Relaxed structures: amorphous Hf71Al29 oxynitride with 50% N

A learned potential made each cell by melting and quenching, and DFT then relaxed it at 0 K.

A cell of the glass, with its volume free (Al12Hf28N30O29), relaxed in r2SCAN+rVV10:
99
Lattice="10.6815 0 0 0 10.6815 0 0 0 10.6815" pbc="T T T"
N 0.348 1.721 0.078
N 3.329 2.325 0.069
N 0.465 5.329 0.05
O 5.811 6.359 0.243
N 2.065 10.263 0.202
O 8.523 6.597 0.525
N 6.079 3.268 0.614
N 8.802 3.952 0.75
O 4.996 0.429 0.896
O 8.589 0.959 0.939
Hf 2.042 6.329 0.949
Al 5.196 7.94 0.946
Hf 0.14 10.567 1.021
Al 9.734 5.472 1.24
O 9.492 9.005 1.246
N 6.724 8.937 1.262
Hf 3.953 3.821 1.377
Hf 3.114 0.672 1.68
Hf 7.715 2.517 1.778
O 1.15 7.814 1.987
O 3.886 7.379 2.081
Al 5.881 10.387 2.321
O 2.441 5.104 2.614
N 1.177 0.106 2.808
Hf 8.162 8.443 2.76
O 6.17 1.488 2.93
O 3.234 2.368 2.88
O 10.289 5.32 2.935
O 5.049 4.459 3.057
N 4.057 9.974 3.059
Hf 2.253 8.808 3.23
N 7.669 6.611 3.45
N 7.706 3.427 3.74
Al 5.873 3.055 3.78
Hf 4.037 6.121 3.798
Al 1.133 5.491 3.967
O 9.763 9.066 4.015
N 6.812 9.547 3.951
Hf 8.745 5.164 4.411
N 2.156 7.011 4.54
Hf 0.088 0.265 4.683
O 8.829 0.918 4.687
Hf 2.896 2.398 4.812
O 1.66 4.067 4.94
Al 6.785 7.109 5
N 4.967 7.542 5.044
Hf 4.973 9.598 4.962
O 1.614 9.526 5.15
Al 8.219 2.45 5.228
O 4.952 2.851 5.288
O 10.512 5.892 5.381
O 1.068 1.77 5.599
O 4.002 5.152 5.6
Hf 0.059 7.981 5.654
Hf 8.054 9.823 5.677
N 3.641 0.668 5.779
O 7.043 5.507 5.868
N 8.247 7.791 6
N 9.309 3.602 6.06
N 9.996 9.903 6.444
O 7.052 2.553 6.649
Hf 3.124 6.903 6.588
Al 2.465 10.192 6.624
N 6.237 10.307 6.588
Hf 0.548 3.879 6.653
Hf 5.208 1.448 6.912
Hf 5.51 4.558 6.925
O 3.705 8.889 7.142
N 1.266 7.827 7.304
O 1.898 5.36 7.53
Al 8.318 3.545 7.667
Hf 8.145 6.685 7.708
N 4.423 5.93 8.029
Al 10.508 9.514 8.135
N 4.685 3.05 8.192
O 9.912 4.912 8.195
N 1.492 10.455 8.158
N 1.328 3.073 8.491
N 7.195 4.825 8.487
Hf 5.764 9.632 8.554
O 4.194 0.403 8.666
N 9.614 7.771 8.7
Hf 0.505 6.478 8.774
N 6.87 7.835 8.792
O 8.919 2.421 8.91
Hf 3.133 4.262 8.908
N 6.812 0.478 9.341
Al 5.267 6.903 9.291
Hf 2.689 9.07 9.28
Hf 1.906 1.339 9.483
O 9.551 10.184 9.564
Al 8.516 0.934 9.797
N 4.516 8.464 9.945
Hf 5.256 1.737 10.04
Hf 10.421 3.46 9.958
O 1.767 7.506 9.991
Hf 8.348 8.471 10.345
Hf 7.16 4.931 10.548
N 3.452 5.159 10.674
